Relaxed structures from a DFT study of CCHCH2CHC adsorbed on Ir(111)

They can include metastable forms and reference structures, such as a clean host or a free molecule. Learned potentials proposed many of the starting structures, and made any amorphous part.

A slab (C5H4Ir96), relaxed in rev-vdW-DF2 with the first 64 atoms held:
105
Lattice="10.9144 0 0 -5.4572 9.4522 0 0 0 27.5" pbc="T T F"
Ir 1.364 0.788 6
Ir 4.093 0.788 6
Ir 6.822 0.788 6
Ir 9.55 0.788 6
Ir 0 3.151 6
Ir 2.729 3.151 6
Ir 5.457 3.151 6
Ir 8.186 3.151 6
Ir -1.364 5.514 6
Ir 1.364 5.514 6
Ir 4.093 5.514 6
Ir 6.822 5.514 6
Ir -2.729 7.877 6
Ir 0 7.877 6
Ir 2.729 7.877 6
Ir 5.457 7.877 6
Ir 0 0 8.228
Ir 2.729 0 8.228
Ir 5.457 0 8.228
Ir 8.186 0 8.228
Ir -1.364 2.363 8.228
Ir 1.364 2.363 8.228
Ir 4.093 2.363 8.228
Ir 6.822 2.363 8.228
Ir -2.729 4.726 8.228
Ir 0 4.726 8.228
Ir 2.729 4.726 8.228
Ir 5.457 4.726 8.228
Ir -4.093 7.089 8.228
Ir -1.364 7.089 8.228
Ir 1.364 7.089 8.228
Ir 4.093 7.089 8.228
Ir 0 1.575 10.456
Ir 2.729 1.575 10.456
Ir 5.457 1.575 10.456
Ir 8.186 1.575 10.456
Ir -1.364 3.938 10.456
Ir 1.364 3.938 10.456
Ir 4.093 3.938 10.456
Ir 6.822 3.938 10.456
Ir -2.729 6.301 10.456
Ir 0 6.301 10.456
Ir 2.729 6.301 10.456
Ir 5.457 6.301 10.456
Ir -4.093 8.665 10.456
Ir -1.364 8.665 10.456
Ir 1.364 8.665 10.456
Ir 4.093 8.665 10.456
Ir 1.364 0.788 12.684
Ir 4.093 0.788 12.684
Ir 6.822 0.788 12.684
Ir 9.55 0.788 12.684
Ir 0 3.151 12.684
Ir 2.729 3.151 12.684
Ir 5.457 3.151 12.684
Ir 8.186 3.151 12.684
Ir -1.364 5.514 12.684
Ir 1.364 5.514 12.684
Ir 4.093 5.514 12.684
Ir 6.822 5.514 12.684
Ir -2.729 7.877 12.684
Ir 0 7.877 12.684
Ir 2.729 7.877 12.684
Ir 5.457 7.877 12.684
Ir 8.193 0.001 14.887
Ir -1.366 2.374 14.907
Ir 1.367 2.355 14.888
Ir 4.092 2.362 14.897
Ir 6.826 2.375 14.912
Ir -2.725 4.731 14.888
Ir -0.006 4.72 14.892
Ir 2.731 4.721 14.902
Ir 5.474 4.731 14.934
Ir -4.087 7.082 14.889
Ir -1.374 7.071 14.913
Ir 1.36 7.082 14.898
Ir 4.107 7.079 14.91
Ir -2.728 9.433 14.902
Ir -0.005 9.45 14.895
Ir 5.463 9.439 14.909
Ir 8.192 1.53 17.071
Ir 0.015 1.569 17.087
Ir 2.73 1.558 17.083
Ir 5.452 1.555 17.076
Ir 1.366 3.922 17.088
Ir 4.064 3.909 17.081
Ir 0.048 6.309 17.077
Ir 2.717 6.291 17.081
Ir -1.317 8.675 17.074
Ir 1.372 8.659 17.079
Ir 4.06 8.675 17.071
Ir -1.302 3.891 17.189
Ir 6.772 3.874 17.166
Ir -2.655 6.32 17.223
Ir 5.381 6.28 17.163
Ir -4.094 8.709 17.182
C -2.654 4.692 18.409
C -4.064 7.135 18.404
C 7.26 4.26 19.313
C 5.977 6.493 19.314
H 7.432 3.313 19.837
H 5.251 7.121 19.842
C 6.345 5.219 20.042
H 5.419 4.687 20.315
H 6.831 5.499 21.002

A slab (C5H4Ir96), relaxed in rev-vdW-DF2 with the first 64 atoms held:
105
Lattice="10.9144 0 0 -5.4572 9.4522 0 0 0 27.5" pbc="T T F"
Ir 1.364 0.788 6
Ir 4.093 0.788 6
Ir 6.822 0.788 6
Ir 9.55 0.788 6
Ir 0 3.151 6
Ir 2.729 3.151 6
Ir 5.457 3.151 6
Ir 8.186 3.151 6
Ir -1.364 5.514 6
Ir 1.364 5.514 6
Ir 4.093 5.514 6
Ir 6.822 5.514 6
Ir -2.729 7.877 6
Ir 0 7.877 6
Ir 2.729 7.877 6
Ir 5.457 7.877 6
Ir 0 0 8.228
Ir 2.729 0 8.228
Ir 5.457 0 8.228
Ir 8.186 0 8.228
Ir -1.364 2.363 8.228
Ir 1.364 2.363 8.228
Ir 4.093 2.363 8.228
Ir 6.822 2.363 8.228
Ir -2.729 4.726 8.228
Ir 0 4.726 8.228
Ir 2.729 4.726 8.228
Ir 5.457 4.726 8.228
Ir -4.093 7.089 8.228
Ir -1.364 7.089 8.228
Ir 1.364 7.089 8.228
Ir 4.093 7.089 8.228
Ir 0 1.575 10.456
Ir 2.729 1.575 10.456
Ir 5.457 1.575 10.456
Ir 8.186 1.575 10.456
Ir -1.364 3.938 10.456
Ir 1.364 3.938 10.456
Ir 4.093 3.938 10.456
Ir 6.822 3.938 10.456
Ir -2.729 6.301 10.456
Ir 0 6.301 10.456
Ir 2.729 6.301 10.456
Ir 5.457 6.301 10.456
Ir -4.093 8.665 10.456
Ir -1.364 8.665 10.456
Ir 1.364 8.665 10.456
Ir 4.093 8.665 10.456
Ir 1.364 0.788 12.684
Ir 4.093 0.788 12.684
Ir 6.822 0.788 12.684
Ir 9.55 0.788 12.684
Ir 0 3.151 12.684
Ir 2.729 3.151 12.684
Ir 5.457 3.151 12.684
Ir 8.186 3.151 12.684
Ir -1.364 5.514 12.684
Ir 1.364 5.514 12.684
Ir 4.093 5.514 12.684
Ir 6.822 5.514 12.684
Ir -2.729 7.877 12.684
Ir 0 7.877 12.684
Ir 2.729 7.877 12.684
Ir 5.457 7.877 12.684
Ir 8.185 0.004 14.889
Ir -1.365 2.365 14.903
Ir 1.361 2.365 14.897
Ir 4.102 2.367 14.89
Ir 6.839 2.366 14.906
Ir -2.718 4.72 14.911
Ir -0.002 4.726 14.903
Ir 2.728 4.733 14.901
Ir 5.474 4.723 14.915
Ir -4.082 7.076 14.915
Ir -1.358 7.072 14.906
Ir 1.361 7.087 14.889
Ir 4.095 7.088 14.905
Ir -2.727 9.442 14.89
Ir 0.006 9.448 14.901
Ir 5.451 9.449 14.901
Ir 0.053 1.545 17.083
Ir 2.741 1.568 17.076
Ir 5.43 1.554 17.075
Ir 1.417 3.908 17.083
Ir 4.083 3.939 17.076
Ir 2.71 6.312 17.078
Ir 5.433 6.315 17.076
Ir -4.099 8.672 17.076
Ir -1.36 8.699 17.075
Ir 1.363 8.665 17.069
Ir 4.075 8.675 17.078
Ir 8.209 1.544 17.184
Ir 6.729 3.969 17.196
Ir 0.039 6.297 17.184
Ir -2.802 6.366 17.196
Ir -1.283 3.891 17.266
C 8.212 3.08 18.439
C -1.29 5.526 18.438
C 7.331 3.733 19.33
C -2.296 5.963 19.329
H 6.596 3.112 19.855
H -2.126 6.91 19.855
C 7.701 5.006 20.058
H 6.777 5.54 20.335
H -2.725 4.724 21.016
